Relaxed point defects in RaSrTa2O7 (Immm)

Each is one defect in a periodic cell, named by the atoms that it adds and removes. Nearby atoms may have rearranged, and its site needn't be the most stable one. Unless it was free, the lattice is the bulk crystal's, which may come from another functional.

One Ra vacancy (O56Ra7Sr8Ta16, charge -2), relaxed in r2SCAN:
87
Lattice="7.9971 7.8783 0 7.9971 -7.8783 0 1.9993 -3.9391 -10.3533" pbc="T T T"
Sr 12.011 -3.928 -10.351
Sr 12.001 -7.879 -10.331
Sr 4.017 -3.957 -10.347
O 13.967 -1.75 -10.345
Sr 7.994 -0.002 -10.345
O 5.997 -3.934 -8.697
O 9.986 -3.941 -8.748
O 14.001 -3.948 -8.724
O 9.994 3.938 -8.723
O 7.999 -5.894 -8.528
O 4 -1.978 -8.503
O 7.997 -1.989 -8.54
O 15.997 -1.988 -8.527
O 7.992 1.988 -8.539
O 11.99 1.974 -8.486
O 11.992 -5.852 -8.446
O 11.991 -2.028 -8.431
Ta 10.016 -9.867 -8.251
Ta 5.984 -5.89 -8.255
Ta 9.982 -5.896 -8.268
Ta 14.012 -5.894 -8.265
Ta 9.984 -1.988 -8.269
Ta 14.014 -1.986 -8.274
Ta 10.012 1.985 -8.253
O 10.018 -7.867 -8.158
Ta 5.987 -1.986 -8.249
O 5.978 0.012 -8.156
O 10.002 -0.014 -8.156
O 13.976 -0.014 -8.172
O 6.097 -5.681 -6.439
O 9.944 -5.567 -6.432
O 14.04 -5.573 -6.427
O 9.942 -2.32 -6.433
O 14.048 -2.315 -6.43
O 1.907 -2.205 -6.442
O 6.103 -2.196 -6.439
O 9.885 2.206 -6.445
Ra 11.997 -3.938 -5.489
Ra 7.835 -3.944 -5.386
Ra 8.145 3.944 -5.386
Ra 10.015 -7.893 -4.895
Ra 5.986 -0.014 -4.896
Ra 10.009 0.015 -4.907
Ra 13.985 0.012 -4.905
O 8.004 -6.265 -3.91
O 11.993 -1.657 -3.935
O 4 -1.552 -3.9
O 7.999 -1.609 -3.915
O 15.991 -1.61 -3.91
O 11.997 1.544 -3.908
O 7.998 1.613 -3.915
O 4.006 1.664 -3.931
O 7.991 -3.938 -2.264
O 7.996 3.936 -2.263
O 12.002 -3.937 -2.232
Ta 7.998 -5.92 -2.071
O 4.007 -3.945 -2.138
Ta 4 -1.979 -2.12
Ta 7.998 -1.957 -2.079
Ta 11.995 -1.955 -2.087
Ta 4 1.953 -2.078
Ta 8.002 1.955 -2.079
Ta 11.996 1.964 -2.13
Ta 8.001 5.917 -2.073
O 5.999 -5.943 -1.879
O 9.998 -5.935 -1.881
O 1.998 -1.947 -1.886
O 6.003 -1.941 -1.88
O 9.995 -1.94 -1.894
O 13.993 -1.941 -1.877
O 6.005 1.938 -1.877
O 9.997 1.936 -1.899
O 8.004 -7.88 -1.61
O 3.996 0.009 -1.621
O 7.997 -0.001 -1.614
O 11.998 -0.011 -1.62
O 7.994 -5.618 -0.023
Sr 5.969 -3.941 -0.008
O 3.994 -2.201 -0.001
O 8.014 -2.249 -0.014
O 11.968 -2.245 -0.01
Sr 5.975 -0.017 -0.002
Sr 13.989 0.01 -0.003
O 8.03 2.248 -0.014
O 4 2.257 -0.02
Sr 10.028 3.937 0
O 7.999 5.617 -0.021

One Ta vacancy (O56Ra8Sr8Ta15, charge -5), loosely relaxed in r2SCAN:
87
Lattice="7.9971 7.8783 0 7.9971 -7.8783 0 1.9993 -3.9391 -10.3533" pbc="T T T"
Sr 8.004 0.002 -10.314
Sr 11.999 -0.007 -10.337
Sr 3.887 -3.746 -10.218
Sr 16.111 -3.708 -10.225
Sr 8.147 -7.988 -9.985
Sr 11.831 -8.012 -10.013
O 6.038 -3.947 -8.755
O 10.003 -3.903 -8.822
O 13.95 -3.949 -8.76
O 9.993 3.794 -8.77
O 8.042 -2.014 -8.554
O 11.96 -1.991 -8.617
O 8 -5.822 -8.48
O 11.994 -5.836 -8.477
O 4.175 -2.018 -8.469
O 7.967 1.981 -8.52
O 12.017 1.977 -8.504
O 15.816 -2.025 -8.42
Ta 5.994 -5.875 -8.297
Ta 13.992 -5.877 -8.294
Ta 10.005 -1.984 -8.29
Ta 9.996 2.032 -8.279
Ta 10.004 -5.88 -8.206
Ta 5.995 -1.979 -8.233
Ta 13.994 -1.98 -8.229
O 9.988 -0.04 -8.182
O 9.988 -7.711 -8.099
O 6.043 0.014 -8.096
O 13.96 0.014 -8.107
O 6.034 -5.585 -6.454
O 13.93 -5.588 -6.451
O 10.021 -5.45 -6.39
O 6.113 -2.28 -6.387
O 10.035 -2.316 -6.441
O 13.832 -2.279 -6.388
O 9.992 2.193 -6.418
O 2.004 -2.557 -5.679
Ra 3.982 -3.867 -5.469
Ra 8.01 4.027 -5.517
Ra 7.995 -3.95 -5.409
Ra 12.005 -3.956 -5.334
Ra 9.993 -8.062 -5.116
Ra 6.019 0.034 -4.908
Ra 10.004 -0.017 -4.883
Ra 13.965 0.054 -4.898
O 8.02 -6.307 -4.024
O 8.024 1.625 -3.965
O 4.119 -1.558 -3.87
O 7.987 -1.587 -3.942
O 12.02 -1.616 -3.887
O 15.832 -1.592 -3.888
O 4.011 1.583 -3.919
O 11.936 1.604 -3.93
O 8.008 -3.926 -2.489
O 3.957 -3.933 -2.319
O 12.043 -3.944 -2.336
O 7.995 3.938 -2.334
Ta 8.014 -5.895 -2.146
Ta 4.003 -1.954 -2.057
Ta 7.992 -1.986 -2.089
Ta 3.985 1.955 -2.074
Ta 8.002 1.976 -2.114
Ta 12.017 1.981 -2.083
Ta 7.993 5.936 -2.061
O 5.989 -5.961 -2.042
Ta 12.002 -1.963 -2.034
O 10.01 -5.912 -1.939
O 1.999 -1.953 -1.91
O 6.01 -1.94 -1.869
O 9.996 -1.918 -1.947
O 6.004 1.91 -1.943
O 9.995 1.925 -1.899
O 13.982 -1.963 -1.784
O 7.999 0 -1.668
O 8.011 -7.879 -1.632
O 3.969 -0.001 -1.562
O 12.016 -0.003 -1.593
O 7.951 -5.573 -0.249
O 8.022 -2.254 -0.057
O 7.978 2.275 -0.086
O 12.015 2.28 -0.056
O 4.046 -2.312 -0.003
O 11.893 -2.329 -0.004
Sr 6.018 0.008 -0.015
Sr 9.98 -0.014 -0.027
O 4.042 2.286 -0.045
O 8.016 5.52 -0.042

One Ta vacancy (O56Ra8Sr8Ta15, charge -4, atomic moments summing to 0.8 μB), loosely relaxed in r2SCAN:
87
Lattice="7.9971 7.8783 0 7.9971 -7.8783 0 1.9993 -3.9391 -10.3533" pbc="T T T"
O 13.93 -6.257 -10.351
Sr 8 -0.001 -10.312
Sr 12.004 -0.008 -10.324
Sr 3.891 -3.759 -10.231
Sr 16.106 -3.722 -10.231
Sr 8.139 -8 -9.958
Sr 11.831 -8.011 -10.018
O 10.001 -3.898 -8.819
O 9.995 3.804 -8.76
O 6.031 -3.955 -8.738
O 13.949 -3.956 -8.737
O 11.963 -1.989 -8.6
O 11.997 -5.842 -8.484
O 4.167 -2.027 -8.464
O 8.035 -2.012 -8.537
O 7.968 1.987 -8.487
O 12.016 1.976 -8.502
O 7.994 -5.819 -8.438
O 15.821 -2.048 -8.392
Ta 5.994 -5.885 -8.285
Ta 13.99 -5.887 -8.281
Ta 10.002 -1.979 -8.286
Ta 9.996 2.04 -8.275
Ta 10.004 -5.874 -8.216
Ta 5.983 -1.985 -8.22
Ta 13.998 -1.99 -8.209
O 9.989 -0.031 -8.153
O 9.988 -7.704 -8.084
O 6.032 0.008 -8.088
O 13.971 0.007 -8.099
O 5.991 -5.588 -6.43
O 13.95 -5.585 -6.429
O 10.034 -5.447 -6.389
O 6.073 -2.308 -6.368
O 10.036 -2.316 -6.439
O 13.866 -2.303 -6.362
O 9.998 2.254 -6.406
O 2.03 -2.379 -6.101
Ra 4.011 -3.948 -5.451
Ra 7.984 3.956 -5.518
Ra 8.014 -3.931 -5.424
Ra 11.988 -3.934 -5.333
Ra 10.002 -7.858 -5.061
Ra 5.996 -0.002 -4.861
Ra 9.999 -0.009 -4.912
Ra 13.996 0.018 -4.844
O 8.036 -6.286 -4.037
O 8.01 1.633 -3.97
O 3.972 -1.619 -3.907
O 8.01 -1.587 -3.945
O 11.995 -1.612 -3.886
O 16 -1.642 -3.929
O 3.999 1.595 -3.921
O 11.943 1.603 -3.935
O 7.99 -3.922 -2.478
O 3.974 -3.943 -2.317
O 12.049 -3.944 -2.32
O 7.987 3.932 -2.337
O 5.99 -5.982 -2.059
Ta 8.006 -5.884 -2.144
Ta 3.995 -1.962 -2.06
Ta 7.995 -1.98 -2.093
Ta 3.985 1.962 -2.064
Ta 8.003 1.972 -2.108
Ta 12.014 1.972 -2.078
Ta 8.007 5.928 -2.067
Ta 11.998 -1.962 -2.034
O 10.007 -5.911 -1.94
O 13.996 -1.952 -1.853
O 5.995 -1.906 -1.947
O 9.993 -1.939 -1.913
O 6.001 1.902 -1.942
O 9.996 1.93 -1.893
O 2.002 -1.981 -1.841
O 8.011 -7.886 -1.667
O 8.004 0.001 -1.663
O 3.965 -0.009 -1.588
O 12.013 -0.008 -1.592
O 7.945 -5.588 -0.251
O 7.979 -2.254 -0.055
O 7.976 2.282 -0.08
O 4.072 -2.309 0
Sr 6.009 0 -0.011
Sr 9.985 -0.006 -0.017
O 4.034 2.266 -0.04
O 12.032 2.265 -0.049
O 7.996 5.535 -0.039

One interstitial Ra atom (O56Ra9Sr8Ta16, charge +2), loosely relaxed in r2SCAN:
89
Lattice="7.9971 7.8783 0 7.9971 -7.8783 0 1.9993 -3.9391 -10.3533" pbc="T T T"
O 9.926 -6.145 -10.338
O 9.951 3.935 -8.781
O 9.945 -3.936 -8.721
O 6 -3.941 -8.597
O 13.972 -3.935 -8.603
O 3.951 -2.017 -8.57
O 15.987 -1.965 -8.557
O 7.99 1.96 -8.556
O 11.948 2.017 -8.606
O 11.985 -2.05 -8.464
O 7.947 -5.879 -8.416
O 11.98 -5.83 -8.447
O 7.952 -1.994 -8.427
O 5.924 0.005 -8.379
O 13.92 -0.001 -8.393
Ta 9.967 -9.874 -8.307
Ta 5.913 -5.937 -8.342
Ta 9.969 -5.921 -8.297
Ta 14.034 -5.932 -8.327
Ta 9.969 -1.958 -8.314
Ta 5.915 -1.939 -8.33
Ta 14.032 -1.939 -8.339
Ta 9.972 1.989 -8.324
O 10.004 -7.885 -8.138
O 10.013 0.004 -8.139
O 5.817 -5.776 -6.483
O 9.964 -5.536 -6.452
O 1.963 -2.325 -6.474
O 9.966 -2.341 -6.469
O 5.843 -2.11 -6.468
O 14.107 -2.098 -6.478
O 6.111 2.114 -6.466
O 9.962 2.312 -6.491
Ra 7.709 -3.954 -6.174
Ra 12.226 -3.931 -6.175
Ra 3.96 -3.942 -5.499
Ra 7.975 3.94 -5.447
Ra 9.978 -7.882 -4.988
Ra 9.989 -0.006 -5.007
Ra 5.963 -0.003 -4.756
Ra 13.963 0.008 -4.752
O 11.903 -6.014 -3.959
O 11.883 -1.855 -3.958
O 3.911 -1.669 -3.973
O 11.901 1.667 -3.973
O 8.054 -6.057 -3.938
Ra 9.957 -3.933 -3.875
O 8.049 -1.804 -3.934
O 16.026 -1.631 -3.948
O 8.043 1.618 -3.944
O 7.919 3.931 -2.292
O 4.029 -3.94 -2.219
Ta 7.918 -5.95 -2.059
O 7.931 -3.933 -2.077
Ta 3.948 -1.973 -2.137
Ta 7.924 -1.924 -2.066
Ta 12.017 -1.928 -2.084
Ta 4.025 1.929 -2.084
Ta 7.999 1.966 -2.119
Ta 11.94 1.969 -2.137
Ta 7.997 5.897 -2.114
O 5.952 -6.01 -1.967
O 11.992 -3.939 -2.017
O 5.958 -1.867 -1.962
O 13.978 -1.877 -1.968
O 5.992 1.877 -1.951
O 9.974 -5.86 -1.882
O 1.976 -1.998 -1.877
O 9.962 -2.019 -1.865
O 9.967 1.998 -1.867
O 3.933 0.001 -1.761
O 11.924 -0.001 -1.754
O 8.003 -7.882 -1.675
O 8.004 0.002 -1.652
Sr 5.963 -3.935 -0.057
O 4.018 -2.132 -0.059
O 11.992 2.135 -0.059
Sr 5.964 3.93 -0.052
O 7.937 5.608 -0.061
O 7.942 -5.655 -0.027
Sr 9.961 -3.93 0
O 11.993 -2.093 -0.026
Sr 1.99 0.012 -0.042
Sr 5.943 -0.004 -0.011
Sr 9.995 -0.008 -0.011
Sr 13.95 0 -0.035
O 4.016 2.092 -0.025
O 7.947 2.248 -0.018
Sr 9.969 3.93 -0.011

One interstitial Sr atom (O56Ra8Sr9Ta16, charge +2), loosely relaxed in r2SCAN:
89
Lattice="7.9971 7.8783 0 7.9971 -7.8783 0 1.9993 -3.9391 -10.3533" pbc="T T T"
Sr 7.984 -7.869 -10.295
O 5.942 -6.145 -10.328
Sr 8.032 -3.951 -10.346
Sr 3.968 -3.939 -10.346
Sr 7.995 -0.009 -10.337
O 13.992 -3.942 -8.76
O 5.996 -3.935 -8.721
O 7.982 2.003 -8.569
O 10.007 3.937 -8.552
O 12.008 -5.89 -8.515
O 9.985 -3.933 -8.55
O 8.008 -2.02 -8.475
O 12.007 -1.988 -8.5
O 15.981 -2.004 -8.535
O 9.978 -7.876 -8.385
O 8.006 -5.853 -8.435
O 3.987 -2.016 -8.403
O 9.978 0.002 -8.42
O 11.978 2.018 -8.4
Ta 9.958 -9.828 -8.287
Ta 5.99 -5.909 -8.278
Ta 10.043 -5.924 -8.284
Ta 13.991 -5.889 -8.299
Ta 5.993 -1.969 -8.296
Ta 13.988 -1.993 -8.28
Ta 10.038 -1.946 -8.299
Ta 9.954 1.95 -8.305
O 6.016 0.001 -8.152
O 14.014 -0.001 -8.131
O 13.988 -5.575 -6.468
O 6.001 -2.342 -6.453
O 10.098 -5.779 -6.423
O 5.994 -5.531 -6.435
O 13.989 -2.316 -6.449
O 1.909 -2.097 -6.426
O 10.077 -2.071 -6.439
O 9.883 2.082 -6.445
Ra 3.798 -3.952 -5.996
Ra 8.193 -3.936 -6.025
Ra 11.987 -3.937 -5.453
Ra 7.994 3.936 -5.518
Ra 6.018 -0.022 -4.976
Ra 14.007 0.021 -4.945
Ra 9.996 -7.881 -4.692
Ra 9.996 0.011 -4.683
O 15.933 -1.69 -3.966
O 7.927 1.693 -3.964
O 7.838 -5.893 -3.937
O 7.812 -1.986 -3.93
O 4.161 -1.894 -3.919
O 12.056 -1.633 -3.941
O 4.08 1.62 -3.935
O 12.168 1.911 -3.922
Sr 5.998 -3.937 -3.613
O 11.951 -3.946 -2.281
O 8.061 3.94 -2.167
Ta 8.038 -5.933 -2.06
O 4 -3.933 -2.058
Ta 12.022 -1.983 -2.105
Ta 8.036 -1.941 -2.055
Ta 4.026 1.97 -2.108
Ta 7.967 1.975 -2.123
Ta 7.969 5.905 -2.125
O 10.01 -6.002 -1.983
O 1.994 -1.861 -1.982
Ta 3.958 -1.936 -2.045
O 10 -1.88 -1.983
O 9.989 1.867 -1.995
Ta 11.954 1.941 -2.042
O 7.983 -3.938 -1.95
O 13.998 -2.004 -1.863
O 7.945 -7.868 -1.801
O 6.002 -5.823 -1.837
O 5.991 -2.053 -1.831
O 7.947 -0.008 -1.799
O 5.999 2.005 -1.841
O 4.045 -0.004 -1.666
O 12.04 0.004 -1.688
O 11.953 -2.253 -0.051
O 8.066 -5.822 -0.004
Sr 9.981 -3.943 -0.001
O 8.031 -2.056 -0.003
Sr 9.972 0.008 -0.014
Sr 14.021 0.008 -0.017
O 8.05 2.086 -0.049
O 3.949 2.238 -0.019
O 11.946 2.219 -0.008
Sr 9.976 3.943 -0.014
O 8.054 5.795 -0.048

One interstitial Ta atom (O56Ra8Sr8Ta17, charge +5), loosely relaxed in r2SCAN:
89
Lattice="7.9971 7.8783 0 7.9971 -7.8783 0 1.9993 -3.9391 -10.3533" pbc="T T T"
O 10.099 -9.971 -10.262
Sr 8.007 -7.885 -10.344
O 10.086 -5.778 -10.26
O 5.897 -5.75 -10.274
O 10.051 -2.122 -10.347
O 13.911 -2.127 -10.272
O 5.715 -0.001 -8.763
O 7.997 -1.428 -8.75
O 10.247 -0.001 -8.733
O 7.993 1.436 -8.746
O 7.996 -6.047 -8.458
O 10.144 -7.875 -8.393
Ta 13.897 -5.925 -8.441
Ta 5.904 -1.958 -8.441
Ta 10.093 -1.961 -8.431
O 15.996 -1.834 -8.447
O 13.847 0.002 -8.433
Ta 10.096 1.965 -8.446
O 12.008 -5.646 -8.266
O 4.018 -2.234 -8.265
O 11.979 -2.228 -8.274
O 11.978 2.23 -8.276
Ta 9.967 -9.831 -8.229
Ta 6.039 -5.919 -8.236
Ta 9.959 -5.923 -8.22
O 14.3 -4.036 -8.203
O 6.313 -3.842 -8.209
O 9.683 -3.844 -8.212
Ta 14.037 -1.952 -8.234
O 9.679 3.846 -8.217
Ta 8.01 0.003 -7.314
O 9.383 -1.353 -6.652
O 6.618 -1.347 -6.669
O 6.613 1.339 -6.668
O 9.383 1.355 -6.66
O 6 -5.772 -6.387
O 9.976 -5.761 -6.371
O 2.005 -2.113 -6.376
O 13.998 -2.097 -6.385
Ra 11.995 -3.935 -5.769
Ra 7.992 3.93 -5.771
Ra 3.997 -3.951 -5.732
Ra 7.989 -3.919 -5.742
Ra 10.018 -7.875 -4.692
Ra 13.973 0.013 -4.692
Ra 5.95 -0.022 -4.36
Ra 10.046 0.008 -4.355
O 12.046 -5.936 -4.002
O 11.939 -1.94 -4
O 15.995 -1.849 -4.014
O 8.009 1.91 -3.97
O 7.956 -5.983 -3.942
O 4.088 -1.992 -3.927
O 7.955 -1.944 -3.897
O 12.001 1.966 -3.924
Ta 11.992 -1.987 -2.162
Ta 3.969 1.984 -2.165
Ta 8.01 5.919 -2.194
Ta 7.981 -5.907 -2.114
Ta 3.997 -1.997 -2.083
Ta 7.983 -2.002 -2.06
Ta 8.012 1.997 -2.142
Ta 12.021 1.99 -2.078
O 3.977 0.001 -2.013
O 8.024 0.003 -1.972
O 11.963 -0.004 -1.995
O 8.021 -7.88 -1.928
O 9.993 -5.903 -1.949
O 2.004 -1.976 -1.946
O 9.995 -1.973 -1.911
O 13.993 -1.924 -1.948
O 5.998 1.92 -1.915
O 10.004 1.973 -1.912
O 8.007 3.954 -1.857
O 5.999 -5.963 -1.801
O 7.94 -3.953 -1.758
O 11.985 -3.94 -1.827
O 5.993 -1.909 -1.782
O 4.052 -3.941 -1.723
Sr 6.007 3.948 -0.352
Sr 9.906 -3.956 -0.123
Sr 1.993 0.003 -0.134
Sr 9.999 -0.001 -0.116
Sr 10.064 3.947 -0.117
O 11.956 -1.798 -0.004
Sr 5.994 -0.008 -0.028
Sr 14 0.012 -0.037
O 3.941 1.797 -0.008
O 8.053 6.053 -0.003

O in place of one Ra atom (O57Ra7Sr8Ta16, charge -2), loosely relaxed in r2SCAN:
88
Lattice="7.9971 7.8783 0 7.9971 -7.8783 0 1.9993 -3.9391 -10.3533" pbc="T T T"
Sr 7.981 -7.863 -10.352
O 13.966 -6.199 -10.352
Sr 11.998 -7.867 -10.322
Sr 11.999 -3.902 -10.347
O 13.908 -1.751 -10.345
O 10.03 1.704 -10.343
O 6.003 -3.926 -8.717
O 9.979 -3.93 -8.73
O 14.013 -3.946 -8.729
O 9.988 3.954 -8.738
O 8 -1.977 -8.574
O 15.99 -1.966 -8.58
O 8.003 -5.893 -8.542
O 7.997 1.981 -8.533
O 11.993 1.98 -8.51
O 11.993 -5.834 -8.438
O 3.999 -1.98 -8.449
O 11.987 -2.034 -8.395
Ta 9.983 1.971 -8.373
Ta 5.963 -5.877 -8.272
Ta 9.961 -5.888 -8.266
Ta 13.982 -5.889 -8.266
Ta 9.98 -1.979 -8.257
Ta 14.009 -1.981 -8.282
Ta 10.009 -9.857 -8.249
O 10.03 -7.851 -8.186
Ta 5.985 -1.984 -8.246
O 9.994 -0.001 -8.189
O 13.975 -0.007 -8.173
O 5.977 0.014 -8.143
O 6.123 -5.654 -6.463
O 9.987 2.273 -6.51
O 9.938 -5.568 -6.426
O 14.031 -5.571 -6.432
O 9.925 -2.273 -6.42
O 14.045 -2.317 -6.447
O 6.137 -2.214 -6.443
O 1.819 -2.137 -6.447
Ra 11.996 -3.916 -5.505
Ra 7.845 -3.938 -5.358
Ra 8.101 3.963 -5.358
O 10.429 2.743 -5.232
Ra 14.036 0.001 -5.001
Ra 10.022 -7.87 -4.866
Ra 5.981 -0.022 -4.933
Ra 10.053 0.095 -4.784
O 7.969 -6.269 -3.893
O 12.045 -1.654 -3.921
O 7.998 -1.589 -3.911
O 15.982 -1.598 -3.909
O 4.005 -1.546 -3.905
O 7.901 1.61 -3.904
O 4.035 1.683 -3.934
O 12.206 1.44 -3.832
O 8.016 -3.929 -2.268
O 12 -3.932 -2.214
O 8.018 3.954 -2.232
Ta 7.997 -5.906 -2.058
O 3.986 -3.944 -2.142
Ta 4.006 -1.976 -2.128
Ta 8.001 -1.947 -2.08
Ta 12.006 -1.945 -2.074
Ta 4.006 1.962 -2.083
Ta 8.002 1.961 -2.08
Ta 12.021 1.965 -2.11
Ta 8.003 5.94 -2.09
O 10.006 1.891 -1.994
O 10.003 -5.952 -1.919
O 6.006 -1.956 -1.88
O 1.995 -1.917 -1.887
O 10.006 -1.911 -1.919
O 6.016 -5.897 -1.77
O 14.013 -1.955 -1.829
O 6.003 1.97 -1.817
O 7.994 -7.876 -1.595
O 4.013 0.014 -1.63
O 7.987 0.007 -1.614
O 12.007 -0.021 -1.575
O 8.054 -5.604 -0.016
O 4.003 -2.199 -0.012
O 8.032 -2.226 -0.018
Sr 2.029 0.027 -0.003
Sr 5.978 -0.017 -0.005
Sr 13.979 0.027 0
O 8.086 2.242 -0.017
O 3.958 2.256 -0.013
Sr 5.969 3.916 -0.004
Sr 10.042 3.943 -0.022

O in place of one Ra atom (O57Ra7Sr8Ta16, charge -4), loosely relaxed in r2SCAN:
88
Lattice="7.9971 7.8783 0 7.9971 -7.8783 0 1.9993 -3.9391 -10.3533" pbc="T T T"
O 10.159 -6.219 -10.325
O 13.905 -1.849 -10.338
O 9.954 -3.931 -8.788
O 9.992 3.926 -8.791
O 14.037 -3.971 -8.694
O 6.011 -3.945 -8.677
O 8.008 -5.942 -8.602
O 3.986 -2.006 -8.552
O 15.99 -1.982 -8.565
O 7.983 -1.937 -8.597
O 7.993 1.941 -8.549
O 11.984 1.978 -8.505
O 11.977 -2.093 -8.372
Ta 10.013 -9.888 -8.291
Ta 5.986 -5.924 -8.341
Ta 9.969 -5.889 -8.288
Ta 14.007 -5.911 -8.26
O 11.999 -5.789 -8.338
Ta 5.969 -1.991 -8.321
Ta 9.958 -1.988 -8.283
Ta 14.007 -2.008 -8.293
O 5.912 0.01 -8.274
Ta 10.014 1.976 -8.283
O 13.957 -0.05 -8.235
O 10.032 -7.869 -8.1
O 10.035 -0.015 -8.126
O 6.108 -5.771 -6.499
O 9.847 -5.486 -6.468
O 1.879 -2.267 -6.491
O 9.848 -2.305 -6.452
O 6.095 -2.106 -6.51
O 9.898 2.238 -6.473
O 14.07 -2.317 -6.436
O 6.088 2.25 -6.414
Ra 11.934 -3.942 -5.629
Ra 8.128 3.919 -5.376
Ra 7.55 -3.891 -5.234
Ra 9.817 -7.817 -5.061
Ra 5.879 -0.082 -4.869
Ra 9.963 0.014 -4.928
Ra 13.937 -0.016 -4.91
O 11.936 -6.134 -4.007
O 11.959 -1.714 -3.98
O 3.607 -1.234 -3.972
O 7.891 -6.263 -3.885
O 15.928 -1.62 -3.94
O 7.998 -1.54 -3.857
O 7.961 1.565 -3.927
O 11.985 1.576 -3.943
O 5.407 -2.964 -3.687
Ta 4.26 -2.163 -2.504
O 7.997 3.909 -2.312
O 11.962 -3.957 -2.165
O 8.026 -3.939 -2.239
Ta 12.006 -1.998 -2.118
Ta 3.996 1.865 -2.143
Ta 8 1.923 -2.089
Ta 11.978 1.933 -2.145
Ta 8.079 5.893 -2.104
Ta 7.989 -5.936 -2.047
O 3.766 -4.032 -1.995
Ta 8.005 -1.954 -2.044
O 9.979 -5.993 -1.902
O 1.962 -2.002 -1.935
O 13.966 -1.975 -1.885
O 10.008 -1.919 -1.902
O 9.971 1.832 -1.939
O 5.996 1.962 -1.92
O 5.966 -5.921 -1.842
O 4.106 -0.013 -1.755
O 12.011 -0.038 -1.68
O 7.981 -7.888 -1.6
O 6.094 -1.866 -1.592
O 8.001 0.008 -1.553
Sr 2.117 -0.147 -0.118
O 3.984 2.171 -0.062
Sr 5.973 3.935 -0.069
Sr 10.058 3.958 -0.087
O 7.972 -5.575 -0.029
Sr 10.044 -3.967 -0.039
Sr 5.942 -3.936 -0.027
O 3.957 -2.194 -0.015
O 11.935 -2.192 -0.007
Sr 5.931 0.01 -0.023
Sr 10.038 -0.022 0.001
Sr 13.967 -0.047 -0.034
O 8.029 2.289 -0.029
O 7.979 5.587 -0.04

O in place of one Ra atom (O57Ra7Sr8Ta16, charge -1, atomic moments summing to 0.9 μB), loosely relaxed in r2SCAN:
88
Lattice="7.9971 7.8783 0 7.9971 -7.8783 0 1.9993 -3.9391 -10.3533" pbc="T T T"
Sr 12.008 -7.879 -10.315
O 14.009 -6.135 -10.335
Sr 12.025 -3.92 -10.331
O 13.984 -1.793 -10.339
O 10.02 -1.629 -10.343
O 9.997 1.62 -10.338
O 6.011 -3.93 -8.668
O 9.98 -3.927 -8.748
O 14.008 -3.946 -8.663
O 9.99 3.915 -8.723
O 7.999 -5.9 -8.521
O 3.996 -1.98 -8.492
O 7.993 -1.966 -8.532
O 15.994 -1.977 -8.513
Ta 10.019 1.946 -8.464
O 11.982 1.977 -8.503
O 11.994 -5.841 -8.425
O 11.984 -2.015 -8.42
O 8.026 1.99 -8.422
Ta 5.988 -5.886 -8.256
Ta 9.968 -5.889 -8.263
Ta 9.971 -1.982 -8.262
Ta 14.009 -1.976 -8.254
Ta 10.01 -9.862 -8.248
Ta 13.992 -5.894 -8.235
Ta 5.978 -1.984 -8.225
O 5.972 0.014 -8.193
O 13.97 -0.008 -8.212
O 10.029 -7.866 -8.138
O 9.989 0.024 -8.017
O 6.081 -5.698 -6.442
O 9.922 -5.552 -6.434
O 9.92 -2.329 -6.432
O 14.045 -2.27 -6.408
O 1.881 -2.223 -6.449
O 6.09 -2.17 -6.42
O 6.032 2.27 -6.395
O 10.06 2.326 -6.376
O 10.876 3.211 -5.746
Ra 11.985 -3.932 -5.53
Ra 7.803 -3.949 -5.367
Ra 8.083 3.966 -5.375
Ra 10.037 -7.883 -4.936
Ra 10.006 -0.057 -4.881
Ra 13.959 0.039 -4.887
Ra 5.974 -0.02 -4.829
O 8.014 -6.288 -3.899
O 11.991 -6.177 -3.947
O 11.99 -1.689 -3.925
O 3.975 -1.596 -3.91
O 8.02 -1.614 -3.892
O 15.994 -1.591 -3.939
O 8.03 1.623 -3.905
O 11.958 1.554 -3.916
O 7.977 3.955 -2.266
O 7.976 -3.942 -2.244
O 12.034 -3.933 -2.166
Ta 8 -5.919 -2.067
O 4.011 -3.948 -2.092
Ta 3.995 -1.978 -2.129
Ta 7.998 -1.957 -2.054
Ta 11.996 -1.951 -2.075
Ta 3.996 1.957 -2.093
Ta 8.008 1.963 -2.071
Ta 11.993 1.965 -2.139
Ta 8.001 5.937 -2.134
O 5.994 -5.959 -1.905
O 9.997 -5.922 -1.889
O 1.979 -1.955 -1.865
O 10.005 -1.956 -1.865
O 6.002 -1.927 -1.892
O 14.013 -1.924 -1.859
O 6.007 1.929 -1.883
O 9.995 1.954 -1.868
O 3.993 0.011 -1.677
O 8.011 -7.899 -1.578
O 8.007 0.01 -1.596
O 11.987 -0.01 -1.65
O 7.989 -5.634 -0.02
Sr 5.963 -3.939 -0.006
O 8.012 -2.25 -0.003
O 3.994 -2.163 -0.003
Sr 2.063 0.038 -0.007
Sr 5.955 -0.009 -0.005
Sr 13.944 0.06 -0.007
O 3.982 2.199 -0.023
Sr 5.929 3.895 -0.029
Sr 10.094 3.904 -0.028
